Relaxed structures from a DFT study of W substituting for Al at the Σ3 (111)[1-10] symmetric tilt grain boundary in CsCl-type NiAl

They can include metastable forms and reference structures, such as a clean host or a free molecule. Learned potentials proposed many of the starting structures, and made any amorphous part.

A periodic cell (Al63Ni64W), relaxed in r2SCAN with the first 20 atoms held:
128
Lattice="8.0999 0 0 4.05 7.0148 0 0 0 27.1272" pbc="T T T"
Al 1.012 0.585 0
Al 5.062 0.585 0
Al 3.037 4.092 0
Al 7.087 4.092 0
Ni 5.062 2.923 1.181
Ni 9.112 2.923 1.181
Ni 7.087 6.43 1.181
Ni 11.137 6.43 1.181
Al 3.037 1.754 1.759
Al 7.087 1.754 1.759
Al 5.062 5.261 1.759
Al 9.112 5.261 1.759
Al 3.037 1.754 25.368
Al 7.087 1.754 25.368
Al 5.062 5.261 25.368
Al 9.112 5.261 25.368
Ni 5.062 2.923 25.946
Ni 9.112 2.923 25.946
Ni 7.087 6.43 25.946
Ni 11.137 6.43 25.946
Ni 1.013 0.585 2.587
Ni 5.063 0.585 2.579
Ni 3.038 4.092 2.58
Ni 7.088 4.092 2.579
Al 5.065 2.925 3.519
Al 9.115 2.926 3.522
Al 7.091 6.431 3.522
Al 11.139 6.431 3.522
Ni 3.043 1.757 4.284
Ni 7.09 1.757 4.285
Ni 5.066 5.262 4.285
Ni 9.116 5.264 4.289
Al 1.016 0.587 5.111
Al 5.067 0.585 5.108
Al 3.04 4.096 5.108
Al 7.093 4.096 5.108
Ni 5.068 2.926 5.961
Ni 9.117 2.928 5.975
Ni 7.094 6.433 5.975
Ni 11.141 6.433 5.976
Al 3.043 1.757 6.769
Al 7.092 1.757 6.769
Al 5.067 5.264 6.769
Al 9.118 5.264 6.783
Ni 1.018 0.588 7.581
Ni 5.067 0.589 7.579
Ni 3.043 4.094 7.579
Ni 7.091 4.094 7.58
Al 5.068 2.926 8.434
Al 9.118 2.928 8.445
Al 7.094 6.434 8.445
Al 11.142 6.433 8.445
Ni 3.04 1.756 9.244
Ni 7.097 1.756 9.244
Ni 5.069 5.269 9.244
Ni 9.119 5.265 9.291
Al 1.02 0.589 10.035
Al 5.07 0.594 10.033
Al 3.049 4.094 10.033
Al 7.09 4.094 10.033
Ni 5.072 2.929 10.965
Ni 9.122 2.945 10.977
Ni 7.111 6.428 10.977
Ni 11.133 6.428 10.977
Al 3.042 1.757 11.781
Al 7.101 1.757 11.781
Al 5.072 5.272 11.78
Al 9.122 5.267 11.817
Ni 1.022 0.591 12.371
Ni 5.073 0.639 12.389
Ni 3.088 4.074 12.389
Ni 7.055 4.074 12.389
W 5.072 2.929 13.563
Al 9.121 2.907 13.563
Al 7.078 6.447 13.563
Al 11.167 6.448 13.564
Ni 5.072 0.639 14.738
Ni 3.089 4.075 14.738
Ni 7.055 4.074 14.738
Ni 1.022 0.591 14.756
Al 3.041 1.757 15.346
Al 7.101 1.757 15.346
Al 5.071 5.273 15.346
Al 9.122 5.268 15.31
Ni 9.121 2.945 16.15
Ni 7.111 6.428 16.15
Ni 5.072 2.929 16.162
Ni 11.133 6.429 16.15
Al 1.019 0.59 17.092
Al 5.07 0.595 17.094
Al 3.049 4.095 17.094
Al 7.09 4.095 17.094
Ni 9.119 5.266 17.836
Ni 3.04 1.756 17.883
Ni 7.097 1.757 17.883
Ni 5.069 5.27 17.883
Al 5.067 2.927 18.693
Al 9.118 2.928 18.681
Al 7.094 6.434 18.681
Al 11.142 6.434 18.682
Ni 1.018 0.589 19.546
Ni 5.067 0.59 19.548
Ni 3.043 4.095 19.547
Ni 7.091 4.095 19.547
Al 9.117 5.265 20.344
Al 3.043 1.758 20.358
Al 7.092 1.757 20.358
Al 5.067 5.265 20.358
Ni 5.067 2.927 21.166
Ni 9.117 2.928 21.152
Ni 7.093 6.433 21.152
Ni 11.141 6.434 21.151
Al 1.016 0.588 22.016
Al 5.067 0.586 22.019
Al 3.04 4.097 22.019
Al 7.093 4.096 22.019
Ni 3.043 1.758 22.843
Ni 7.09 1.758 22.842
Ni 5.066 5.262 22.842
Ni 9.116 5.264 22.837
Al 5.065 2.925 23.608
Al 9.115 2.926 23.605
Al 7.091 6.432 23.605
Al 11.139 6.432 23.605
Ni 1.012 0.585 24.54
Ni 5.063 0.585 24.547
Ni 3.038 4.093 24.547
Ni 7.088 4.093 24.548

A periodic cell (Al63Ni64W), relaxed in r2SCAN with the first 20 atoms held:
128
Lattice="8.0999 0 0 4.05 7.0148 0 0 0 27.1272" pbc="T T T"
Al 1.012 0.585 0
Al 5.062 0.585 0
Al 3.037 4.092 0
Al 7.087 4.092 0
Ni 5.062 2.923 1.181
Ni 9.112 2.923 1.181
Ni 7.087 6.43 1.181
Ni 11.137 6.43 1.181
Al 3.037 1.754 1.759
Al 7.087 1.754 1.759
Al 5.062 5.261 1.759
Al 9.112 5.261 1.759
Al 3.037 1.754 25.368
Al 7.087 1.754 25.368
Al 5.062 5.261 25.368
Al 9.112 5.261 25.368
Ni 5.062 2.923 25.946
Ni 9.112 2.923 25.946
Ni 7.087 6.43 25.946
Ni 11.137 6.43 25.946
Ni 1.013 0.585 2.577
Ni 5.062 0.585 2.581
Ni 3.037 4.092 2.582
Ni 7.088 4.093 2.581
Al 5.066 2.925 3.523
Al 9.115 2.923 3.519
Al 7.089 6.433 3.519
Al 11.142 6.433 3.519
Ni 3.04 1.756 4.285
Ni 7.093 1.755 4.286
Ni 5.067 5.266 4.286
Ni 9.117 5.264 4.274
Al 1.017 0.587 5.106
Al 5.067 0.585 5.109
Al 3.04 4.096 5.109
Al 7.094 4.096 5.109
Ni 5.068 2.926 5.971
Ni 9.118 2.928 5.963
Ni 7.095 6.433 5.963
Ni 11.141 6.433 5.961
Al 3.042 1.757 6.77
Al 7.092 1.756 6.769
Al 5.067 5.264 6.769
Al 9.117 5.264 6.775
Ni 1.016 0.587 7.596
Ni 5.067 0.59 7.579
Ni 3.044 4.093 7.579
Ni 7.09 4.094 7.58
Al 5.067 2.926 8.445
Al 9.118 2.945 8.441
Al 7.109 6.425 8.441
Al 11.126 6.424 8.44
Ni 3.033 1.751 9.261
Ni 7.104 1.751 9.259
Ni 5.068 5.278 9.259
Ni 9.118 5.264 9.258
Al 5.069 0.591 10.044
Al 3.046 4.095 10.044
Al 7.092 4.095 10.044
W 1.019 0.589 10.092
Ni 5.071 2.928 10.984
Ni 9.12 2.924 11.011
Ni 7.092 6.438 11.011
Ni 11.148 6.437 11.009
Al 3.067 1.771 11.819
Al 7.075 1.771 11.819
Al 5.071 5.242 11.819
Al 9.12 5.266 11.818
Ni 1.021 0.59 12.436
Ni 5.071 0.582 12.399
Ni 3.039 4.101 12.399
Ni 7.102 4.101 12.399
Al 5.071 2.928 13.569
Al 9.121 2.93 13.595
Al 7.097 6.435 13.595
Al 11.145 6.435 13.595
Ni 1.023 0.591 14.799
Ni 5.074 0.595 14.756
Ni 3.052 4.097 14.756
Ni 7.096 4.097 14.756
Al 3.046 1.759 15.333
Al 7.099 1.76 15.333
Al 5.073 5.269 15.333
Al 9.123 5.268 15.339
Ni 5.072 2.929 16.163
Ni 9.122 2.932 16.169
Ni 7.099 6.435 16.169
Ni 11.146 6.436 16.168
Al 1.02 0.59 17.121
Al 5.07 0.59 17.1
Al 3.045 4.097 17.1
Al 7.095 4.097 17.1
Ni 3.048 1.76 17.867
Ni 7.091 1.76 17.867
Ni 5.069 5.261 17.867
Ni 9.119 5.265 17.86
Al 5.069 2.927 18.689
Al 9.118 2.928 18.692
Al 7.095 6.433 18.692
Al 11.142 6.433 18.692
Ni 5.067 0.588 19.549
Ni 3.043 4.095 19.549
Ni 1.017 0.588 19.552
Ni 7.092 4.095 19.55
Al 3.042 1.757 20.356
Al 7.093 1.757 20.356
Al 5.068 5.265 20.356
Al 9.117 5.264 20.354
Ni 5.068 2.926 21.157
Ni 9.118 2.927 21.16
Ni 7.093 6.433 21.16
Ni 11.142 6.433 21.16
Al 1.017 0.588 22.021
Al 5.067 0.588 22.02
Al 3.042 4.095 22.02
Al 7.091 4.095 22.02
Ni 3.042 1.756 22.842
Ni 7.091 1.756 22.843
Ni 5.066 5.263 22.843
Ni 9.116 5.264 22.842
Al 5.065 2.925 23.607
Al 9.115 2.925 23.607
Al 7.09 6.432 23.607
Al 11.14 6.432 23.607
Ni 1.013 0.585 24.549
Ni 5.063 0.585 24.547
Ni 3.037 4.093 24.547
Ni 7.088 4.093 24.547

A periodic cell (Al63Ni64W), relaxed in r2SCAN with the first 20 atoms held:
128
Lattice="8.0999 0 0 4.05 7.0148 0 0 0 27.1272" pbc="T T T"
Al 1.012 0.585 0
Al 5.062 0.585 0
Al 3.037 4.092 0
Al 7.087 4.092 0
Ni 5.062 2.923 1.181
Ni 9.112 2.923 1.181
Ni 7.087 6.43 1.181
Ni 11.137 6.43 1.181
Al 3.037 1.754 1.759
Al 7.087 1.754 1.759
Al 5.062 5.261 1.759
Al 9.112 5.261 1.759
Al 3.037 1.754 25.368
Al 7.087 1.754 25.368
Al 5.062 5.261 25.368
Al 9.112 5.261 25.368
Ni 5.062 2.923 25.946
Ni 9.112 2.923 25.946
Ni 7.087 6.43 25.946
Ni 11.137 6.43 25.946
Ni 1.014 0.586 2.582
Ni 5.062 0.586 2.583
Ni 3.038 4.092 2.583
Ni 7.088 4.092 2.585
Al 5.064 2.924 3.524
Al 9.116 2.924 3.525
Al 7.09 6.433 3.525
Al 11.14 6.432 3.524
Ni 3.041 1.756 4.296
Ni 7.091 1.755 4.28
Ni 5.065 5.264 4.28
Ni 9.117 5.264 4.281
Al 1.017 0.588 5.114
Al 5.067 0.587 5.114
Al 3.042 4.095 5.114
Al 7.092 4.095 5.111
Ni 5.062 2.923 5.978
Ni 9.123 2.923 5.979
Ni 7.093 6.44 5.979
Ni 11.143 6.434 5.973
Al 3.042 1.757 6.799
Al 7.092 1.756 6.767
Al 5.066 5.265 6.767
Al 9.118 5.265 6.767
Ni 1.014 0.586 7.589
Ni 5.071 0.586 7.589
Ni 3.043 4.099 7.59
Ni 7.092 4.095 7.58
Al 5.063 2.923 8.452
Al 9.122 2.923 8.451
Al 7.093 6.439 8.451
Al 11.143 6.434 8.451
Ni 7.093 1.75 9.234
Ni 5.061 5.269 9.234
Ni 9.125 5.269 9.234
Ni 3.044 1.758 9.353
Al 1.017 0.588 10.044
Al 5.071 0.587 10.044
Al 3.044 4.099 10.044
Al 7.093 4.096 10.018
Ni 5.077 2.932 10.997
Ni 9.113 2.932 10.997
Ni 7.096 6.427 10.997
Ni 11.145 6.435 11.002
Al 7.096 1.757 11.77
Al 5.069 5.267 11.769
Al 9.121 5.267 11.769
W 3.045 1.759 11.909
Ni 1.016 0.587 12.398
Ni 5.075 0.586 12.399
Ni 3.045 4.103 12.399
Ni 7.095 4.097 12.363
Al 5.114 2.953 13.589
Al 9.08 2.953 13.588
Al 7.097 6.388 13.588
Al 11.148 6.437 13.584
Ni 1.033 0.597 14.745
Ni 5.064 0.597 14.745
Ni 3.048 4.088 14.745
Ni 7.098 4.098 14.741
Al 3.048 1.76 15.286
Al 7.097 1.756 15.343
Al 5.069 5.269 15.343
Al 9.126 5.269 15.343
Ni 11.148 6.436 16.136
Ni 5.071 2.928 16.155
Ni 9.124 2.928 16.154
Ni 7.098 6.439 16.154
Al 1.016 0.587 17.087
Al 5.074 0.587 17.088
Al 3.045 4.102 17.088
Al 7.095 4.097 17.09
Ni 3.045 1.758 17.844
Ni 7.094 1.765 17.869
Ni 5.075 5.262 17.869
Ni 9.114 5.262 17.869
Al 5.066 2.925 18.681
Al 9.122 2.925 18.68
Al 7.094 6.438 18.68
Al 11.144 6.434 18.674
Ni 1.015 0.587 19.541
Ni 5.069 0.587 19.541
Ni 3.042 4.098 19.541
Ni 7.093 4.095 19.541
Al 3.043 1.757 20.344
Al 7.093 1.756 20.351
Al 5.067 5.265 20.351
Al 9.118 5.265 20.351
Ni 5.067 2.926 21.15
Ni 9.118 2.926 21.15
Ni 7.093 6.434 21.15
Ni 11.142 6.433 21.154
Al 1.018 0.588 22.015
Al 5.065 0.588 22.014
Al 3.042 4.093 22.014
Al 7.091 4.095 22.015
Ni 3.041 1.756 22.842
Ni 7.091 1.756 22.837
Ni 5.066 5.264 22.837
Ni 9.117 5.264 22.836
Al 5.066 2.925 23.604
Al 9.114 2.925 23.603
Al 7.09 6.431 23.604
Al 11.14 6.432 23.605
Ni 1.013 0.585 24.544
Ni 5.062 0.585 24.544
Ni 3.038 4.092 24.544
Ni 7.088 4.092 24.545

A slab (Al63Ni64W), relaxed in r2SCAN with the first 20 atoms held:
128
Lattice="8.0999 0 0 4.05 7.0148 0 0 0 38.69" pbc="T T F"
Al 3.035 1.76 18.097
Al 7.085 1.76 18.097
Al 5.06 5.267 18.097
Al 9.11 5.267 18.097
Ni 5.06 2.929 18.69
Ni 9.11 2.929 18.69
Ni 7.085 6.436 18.69
Ni 11.135 6.436 18.69
Al 1.01 0.59 19.867
Al 5.06 0.59 19.867
Al 3.035 4.098 19.867
Al 7.085 4.098 19.867
Ni 5.06 2.929 21.057
Ni 9.11 2.929 21.057
Ni 7.085 6.436 21.057
Ni 11.135 6.436 21.057
Al 3.035 1.76 21.625
Al 7.085 1.76 21.625
Al 5.06 5.267 21.625
Al 9.11 5.267 21.625
Al 5.126 2.967 6.537
Al 9.043 2.967 6.537
Al 7.085 6.359 6.535
Al 11.135 6.434 6.506
Ni 0.998 0.584 7.322
Ni 5.072 0.584 7.322
Ni 3.034 4.111 7.324
Ni 7.085 4.097 7.406
W 3.035 1.759 7.877
Al 7.085 1.751 8.09
Al 5.053 5.271 8.09
Al 9.117 5.271 8.09
Ni 11.135 6.436 8.912
Ni 5.072 2.933 8.967
Ni 9.098 2.933 8.967
Ni 7.085 6.421 8.964
Al 1.004 0.586 9.762
Al 5.066 0.586 9.762
Al 3.035 4.105 9.763
Al 7.085 4.098 9.82
Ni 3.035 1.759 10.456
Ni 7.085 1.751 10.637
Ni 5.054 5.27 10.637
Ni 9.116 5.27 10.637
Al 5.049 2.922 11.423
Al 9.121 2.922 11.423
Al 7.085 6.449 11.422
Al 11.135 6.435 11.41
Ni 1.001 0.585 12.26
Ni 5.069 0.585 12.26
Ni 3.035 4.109 12.261
Ni 7.085 4.098 12.288
Al 3.035 1.76 13.052
Al 7.085 1.757 13.099
Al 5.058 5.268 13.099
Al 9.112 5.268 13.099
Ni 5.054 2.925 13.88
Ni 9.116 2.925 13.879
Ni 7.085 6.443 13.88
Ni 11.135 6.435 13.896
Al 1.012 0.591 14.745
Al 5.058 0.591 14.745
Al 3.035 4.094 14.746
Al 7.085 4.097 14.754
Ni 3.035 1.758 15.563
Ni 7.085 1.755 15.578
Ni 5.056 5.268 15.579
Ni 9.114 5.268 15.579
Al 5.059 2.927 16.34
Al 9.111 2.927 16.339
Al 7.085 6.437 16.34
Al 11.135 6.435 16.342
Ni 1.01 0.59 17.279
Ni 5.06 0.59 17.279
Ni 3.035 4.097 17.279
Ni 7.085 4.098 17.278
Ni 1.01 0.59 22.462
Ni 5.06 0.59 22.462
Ni 3.035 4.098 22.462
Ni 7.085 4.097 22.462
Al 5.06 2.926 23.397
Al 9.11 2.926 23.397
Al 7.085 6.434 23.397
Al 11.135 6.434 23.397
Ni 3.035 1.756 24.157
Ni 7.085 1.756 24.158
Ni 5.06 5.264 24.157
Ni 9.11 5.264 24.157
Al 1.01 0.587 24.991
Al 5.06 0.587 24.991
Al 3.035 4.094 24.991
Al 7.085 4.094 24.991
Ni 5.06 2.926 25.845
Ni 9.11 2.926 25.845
Ni 7.085 6.433 25.845
Ni 11.135 6.433 25.846
Al 3.035 1.755 26.654
Al 7.085 1.755 26.654
Al 5.06 5.263 26.653
Al 9.11 5.263 26.653
Ni 1.01 0.586 27.467
Ni 5.06 0.586 27.467
Ni 3.035 4.093 27.467
Ni 7.085 4.093 27.467
Al 5.06 2.925 28.331
Al 9.11 2.925 28.331
Al 7.085 6.432 28.331
Al 11.135 6.432 28.331
Ni 3.035 1.755 29.136
Ni 7.085 1.755 29.136
Ni 5.06 5.262 29.136
Ni 9.11 5.262 29.136
Al 1.01 0.586 29.916
Al 5.06 0.586 29.916
Al 3.035 4.094 29.916
Al 7.085 4.094 29.916
Ni 5.059 2.924 30.857
Ni 9.11 2.924 30.857
Ni 7.085 6.431 30.857
Ni 11.135 6.431 30.857
Al 3.035 1.754 31.672
Al 7.084 1.754 31.672
Al 5.059 5.262 31.672
Al 9.11 5.262 31.672
Ni 1.01 0.585 32.183
Ni 5.06 0.585 32.183
Ni 3.034 4.093 32.183
Ni 7.084 4.093 32.183

A slab (Al63Ni64W), relaxed in r2SCAN with the first 20 atoms held:
128
Lattice="8.0999 0 0 4.05 7.0148 0 0 0 38.69" pbc="T T F"
Al 3.035 1.76 18.097
Al 7.085 1.76 18.097
Al 5.06 5.267 18.097
Al 9.11 5.267 18.097
Ni 5.06 2.929 18.69
Ni 9.11 2.929 18.69
Ni 7.085 6.436 18.69
Ni 11.135 6.436 18.69
Al 1.01 0.59 19.867
Al 5.06 0.59 19.867
Al 3.035 4.098 19.867
Al 7.085 4.098 19.867
Ni 5.06 2.929 21.057
Ni 9.11 2.929 21.057
Ni 7.085 6.436 21.057
Ni 11.135 6.436 21.057
Al 3.035 1.76 21.625
Al 7.085 1.76 21.625
Al 5.06 5.267 21.625
Al 9.11 5.267 21.625
Al 5.064 2.929 6.523
Al 9.114 2.929 6.523
Al 7.089 6.436 6.523
Al 11.139 6.436 6.523
Ni 1.014 0.587 7.367
Ni 5.064 0.587 7.367
Ni 3.039 4.095 7.367
Ni 7.089 4.095 7.367
Al 3.039 1.757 8.04
Al 7.089 1.757 8.04
Al 5.064 5.265 8.04
Al 9.114 5.265 8.04
Ni 5.064 2.926 8.956
Ni 9.114 2.926 8.956
Ni 7.089 6.433 8.956
Ni 11.139 6.433 8.956
Al 1.014 0.589 9.781
Al 5.064 0.589 9.781
Al 3.039 4.096 9.781
Al 7.089 4.096 9.781
Ni 3.039 1.759 10.591
Ni 7.089 1.759 10.591
Ni 5.064 5.266 10.591
Ni 9.114 5.266 10.591
Al 5.063 2.927 11.422
Al 9.113 2.927 11.422
Al 7.088 6.435 11.422
Al 11.138 6.435 11.422
Ni 1.013 0.591 12.269
Ni 5.063 0.592 12.27
Ni 3.038 4.099 12.27
Ni 7.088 4.099 12.27
Al 3.037 1.759 13.083
Al 7.088 1.759 13.083
Al 5.062 5.267 13.083
Al 9.113 5.266 13.083
Ni 5.062 2.927 13.885
Ni 9.112 2.927 13.886
Ni 7.087 6.434 13.886
Ni 11.137 6.434 13.886
Al 1.012 0.59 14.75
Al 3.037 4.097 14.75
Al 7.087 4.097 14.75
Al 5.062 0.59 14.75
Ni 3.036 1.758 15.567
Ni 7.086 1.758 15.567
Ni 5.061 5.266 15.568
Ni 9.111 5.266 15.569
Al 5.061 2.928 16.341
Al 9.111 2.927 16.342
Al 7.085 6.435 16.342
Al 11.136 6.435 16.342
Ni 1.01 0.59 17.282
Ni 5.06 0.59 17.282
Ni 3.035 4.098 17.281
Ni 7.086 4.098 17.281
Ni 1.01 0.589 22.458
Ni 5.06 0.588 22.459
Ni 3.034 4.098 22.459
Ni 7.087 4.098 22.459
Al 5.06 2.925 23.399
Al 9.11 2.922 23.398
Al 7.083 6.434 23.398
Al 11.138 6.434 23.398
Ni 9.111 5.262 24.145
Ni 3.031 1.752 24.159
Ni 7.09 1.752 24.159
Ni 5.061 5.266 24.159
Al 1.011 0.586 25.002
Al 5.061 0.585 24.986
Al 3.035 4.093 24.986
Al 7.087 4.093 24.986
Ni 5.061 2.922 25.846
Ni 9.111 2.927 25.846
Ni 7.09 6.428 25.846
Ni 11.133 6.428 25.846
Al 3.034 1.752 26.651
Al 7.089 1.752 26.651
Al 5.061 5.263 26.652
Al 9.111 5.259 26.654
Ni 1.012 0.583 27.524
Ni 5.062 0.58 27.455
Ni 3.035 4.091 27.454
Ni 7.088 4.091 27.454
Al 5.062 2.921 28.326
Al 9.112 2.932 28.337
Al 7.096 6.422 28.338
Al 11.128 6.422 28.338
Ni 3.028 1.744 29.14
Ni 7.096 1.744 29.141
Ni 5.062 5.269 29.142
Ni 9.112 5.259 29.129
Al 5.062 0.578 29.914
Al 3.034 4.09 29.913
Al 7.09 4.09 29.913
W 1.012 0.581 30.062
Ni 5.062 2.918 30.854
Ni 9.112 2.932 30.899
Ni 7.099 6.42 30.901
Ni 11.126 6.42 30.902
Al 3.061 1.764 31.682
Al 7.064 1.763 31.682
Al 5.062 5.23 31.683
Al 9.112 5.257 31.704
Ni 5.062 0.585 32.194
Ni 3.041 4.086 32.193
Ni 7.083 4.086 32.193
Ni 1.012 0.582 32.319

A slab (Al63Ni64W), relaxed in r2SCAN with the first 20 atoms held:
128
Lattice="8.0999 0 0 4.05 7.0148 0 0 0 38.69" pbc="T T F"
Al 3.035 1.76 18.097
Al 7.085 1.76 18.097
Al 5.06 5.267 18.097
Al 9.11 5.267 18.097
Ni 5.06 2.929 18.69
Ni 9.11 2.929 18.69
Ni 7.085 6.436 18.69
Ni 11.135 6.436 18.69
Al 1.01 0.59 19.867
Al 5.06 0.59 19.867
Al 3.035 4.098 19.867
Al 7.085 4.098 19.867
Ni 5.06 2.929 21.057
Ni 9.11 2.929 21.057
Ni 7.085 6.436 21.057
Ni 11.135 6.436 21.057
Al 3.035 1.76 21.625
Al 7.085 1.76 21.625
Al 5.06 5.267 21.625
Al 9.11 5.267 21.625
Al 5.053 2.921 6.522
Al 9.103 2.921 6.522
Al 7.078 6.428 6.522
Al 11.128 6.428 6.522
Ni 1.003 0.579 7.366
Ni 5.053 0.579 7.366
Ni 3.028 4.087 7.366
Ni 7.077 4.087 7.366
Al 3.028 1.749 8.04
Al 7.078 1.749 8.04
Al 5.053 5.257 8.04
Al 9.103 5.257 8.04
Ni 5.053 2.918 8.955
Ni 9.103 2.918 8.955
Ni 7.078 6.425 8.955
Ni 11.128 6.425 8.955
Al 1.004 0.581 9.781
Al 5.054 0.581 9.781
Al 3.029 4.089 9.781
Al 7.079 4.089 9.781
Ni 3.029 1.752 10.591
Ni 7.079 1.752 10.591
Ni 5.054 5.259 10.591
Ni 9.104 5.259 10.591
Al 5.055 2.921 11.422
Al 9.105 2.921 11.422
Al 7.08 6.428 11.422
Al 11.13 6.428 11.422
Ni 1.005 0.586 12.27
Ni 5.055 0.586 12.27
Ni 3.03 4.093 12.27
Ni 7.08 4.093 12.27
Al 3.031 1.754 13.083
Al 7.081 1.754 13.083
Al 5.056 5.261 13.083
Al 9.106 5.261 13.083
Ni 5.056 2.923 13.886
Ni 9.106 2.923 13.886
Ni 7.081 6.43 13.886
Ni 11.131 6.43 13.886
Al 3.032 4.094 14.75
Al 7.082 4.094 14.75
Al 1.007 0.586 14.75
Al 5.057 0.586 14.75
Ni 3.032 1.756 15.569
Ni 7.082 1.756 15.567
Ni 5.057 5.263 15.568
Ni 9.107 5.263 15.568
Al 5.059 2.926 16.342
Al 9.108 2.926 16.342
Al 7.083 6.433 16.342
Al 11.133 6.433 16.342
Ni 1.01 0.59 17.282
Ni 5.059 0.59 17.282
Ni 3.034 4.097 17.281
Ni 7.085 4.098 17.282
Ni 1.012 0.591 22.46
Ni 5.058 0.591 22.46
Ni 3.035 4.095 22.461
Ni 7.085 4.097 22.462
Al 5.062 2.927 23.399
Al 9.108 2.927 23.399
Al 7.085 6.431 23.4
Al 11.135 6.433 23.397
Ni 3.035 1.756 24.146
Ni 7.085 1.758 24.159
Ni 5.061 5.263 24.158
Ni 9.109 5.263 24.157
Al 1.011 0.588 24.988
Al 5.06 0.588 24.988
Al 3.035 4.094 24.989
Al 7.085 4.095 24.995
Ni 11.135 6.434 25.842
Ni 5.06 2.925 25.853
Ni 9.11 2.925 25.853
Ni 7.085 6.434 25.853
Al 3.035 1.757 26.647
Al 7.085 1.754 26.651
Al 5.058 5.265 26.651
Al 9.113 5.265 26.651
Ni 1.016 0.591 27.465
Ni 5.055 0.591 27.465
Ni 3.035 4.088 27.465
Ni 7.085 4.096 27.482
Al 5.058 2.924 28.34
Al 9.112 2.924 28.341
Al 7.085 6.435 28.339
Al 11.135 6.433 28.322
Ni 7.085 1.757 29.124
Ni 5.061 5.263 29.124
Ni 9.11 5.263 29.124
Ni 3.035 1.754 29.183
Al 0.994 0.579 29.919
Al 5.076 0.579 29.919
Al 3.035 4.112 29.919
Al 7.085 4.095 29.91
Ni 11.135 6.433 30.827
Ni 5.075 2.934 30.934
Ni 9.095 2.935 30.934
Ni 7.085 6.418 30.932
W 3.035 1.758 31.645
Al 7.085 1.747 31.669
Al 5.052 5.269 31.669
Al 9.118 5.269 31.669
Ni 1.03 0.6 32.222
Ni 5.041 0.6 32.222
Ni 3.035 4.073 32.223
Ni 7.085 4.096 32.188

A slab (Al63Ni64W), relaxed in r2SCAN with the first 20 atoms held:
128
Lattice="8.0999 0 0 4.05 7.0148 0 0 0 38.69" pbc="T T F"
Al 3.035 1.76 18.097
Al 7.085 1.76 18.097
Al 5.06 5.267 18.097
Al 9.11 5.267 18.097
Ni 5.06 2.929 18.69
Ni 9.11 2.929 18.69
Ni 7.085 6.436 18.69
Ni 11.135 6.436 18.69
Al 1.01 0.59 19.867
Al 5.06 0.59 19.867
Al 3.035 4.098 19.867
Al 7.085 4.098 19.867
Ni 5.06 2.929 21.057
Ni 9.11 2.929 21.057
Ni 7.085 6.436 21.057
Ni 11.135 6.436 21.057
Al 3.035 1.76 21.625
Al 7.085 1.76 21.625
Al 5.06 5.267 21.625
Al 9.11 5.267 21.625
W 5.061 2.923 6.487
Al 9.111 2.928 6.539
Al 7.09 6.427 6.54
Al 11.132 6.427 6.54
Ni 5.061 0.642 7.282
Ni 3.087 4.063 7.282
Ni 7.036 4.063 7.281
Ni 1.011 0.586 7.369
Al 9.111 5.262 8.046
Al 3.017 1.743 8.054
Al 7.105 1.743 8.055
Al 5.061 5.284 8.055
Ni 5.06 2.922 8.869
Ni 9.111 2.933 8.974
Ni 7.095 6.425 8.975
Ni 11.126 6.424 8.975
Al 1.011 0.585 9.784
Al 5.061 0.589 9.771
Al 3.038 4.091 9.771
Al 7.083 4.091 9.77
Ni 3.034 1.753 10.607
Ni 7.088 1.753 10.607
Ni 5.061 5.265 10.607
Ni 9.111 5.262 10.584
Al 5.061 2.925 11.41
Al 9.111 2.924 11.425
Al 7.085 6.433 11.426
Al 11.137 6.433 11.426
Ni 1.011 0.587 12.275
Ni 5.061 0.594 12.261
Ni 3.041 4.091 12.26
Ni 7.08 4.091 12.26
Al 3.038 1.758 13.088
Al 7.083 1.758 13.088
Al 5.061 5.261 13.088
Al 9.11 5.264 13.081
Ni 5.06 2.925 13.891
Ni 9.11 2.924 13.881
Ni 7.084 6.433 13.882
Ni 11.136 6.433 13.883
Al 5.06 0.585 14.746
Al 3.033 4.096 14.746
Al 7.087 4.096 14.746
Al 1.01 0.588 14.75
Ni 3.037 1.758 15.572
Ni 7.083 1.758 15.573
Ni 5.06 5.261 15.572
Ni 9.11 5.264 15.57
Al 5.06 2.927 16.342
Al 9.11 2.928 16.34
Al 7.086 6.433 16.34
Al 11.134 6.433 16.34
Ni 1.01 0.59 17.276
Ni 5.06 0.591 17.281
Ni 3.035 4.097 17.279
Ni 7.085 4.097 17.279
Ni 1.01 0.59 22.462
Ni 5.06 0.59 22.461
Ni 3.035 4.097 22.461
Ni 7.085 4.097 22.461
Al 5.06 2.926 23.397
Al 9.11 2.926 23.397
Al 7.085 6.434 23.397
Al 11.135 6.434 23.397
Ni 3.035 1.756 24.157
Ni 7.085 1.756 24.157
Ni 5.06 5.264 24.157
Ni 9.11 5.264 24.157
Al 1.01 0.587 24.991
Al 5.06 0.587 24.991
Al 3.035 4.094 24.991
Al 7.085 4.094 24.991
Ni 5.06 2.926 25.845
Ni 9.11 2.926 25.845
Ni 7.085 6.433 25.845
Ni 11.135 6.433 25.845
Al 3.035 1.755 26.654
Al 7.085 1.755 26.654
Al 5.06 5.263 26.654
Al 9.11 5.263 26.654
Ni 1.01 0.586 27.468
Ni 5.06 0.586 27.468
Ni 3.035 4.093 27.468
Ni 7.085 4.093 27.468
Al 5.06 2.925 28.331
Al 9.109 2.925 28.331
Al 7.084 6.432 28.331
Al 11.134 6.432 28.331
Ni 3.035 1.755 29.137
Ni 7.084 1.755 29.137
Ni 5.059 5.262 29.136
Ni 9.109 5.262 29.137
Al 1.009 0.586 29.917
Al 5.059 0.586 29.917
Al 3.034 4.094 29.917
Al 7.084 4.094 29.917
Ni 5.059 2.924 30.858
Ni 9.109 2.924 30.858
Ni 7.084 6.431 30.858
Ni 11.134 6.431 30.858
Al 3.034 1.755 31.673
Al 7.084 1.754 31.673
Al 5.06 5.262 31.673
Al 9.109 5.262 31.673
Ni 1.009 0.586 32.184
Ni 5.059 0.586 32.184
Ni 3.034 4.093 32.184
Ni 7.084 4.093 32.184
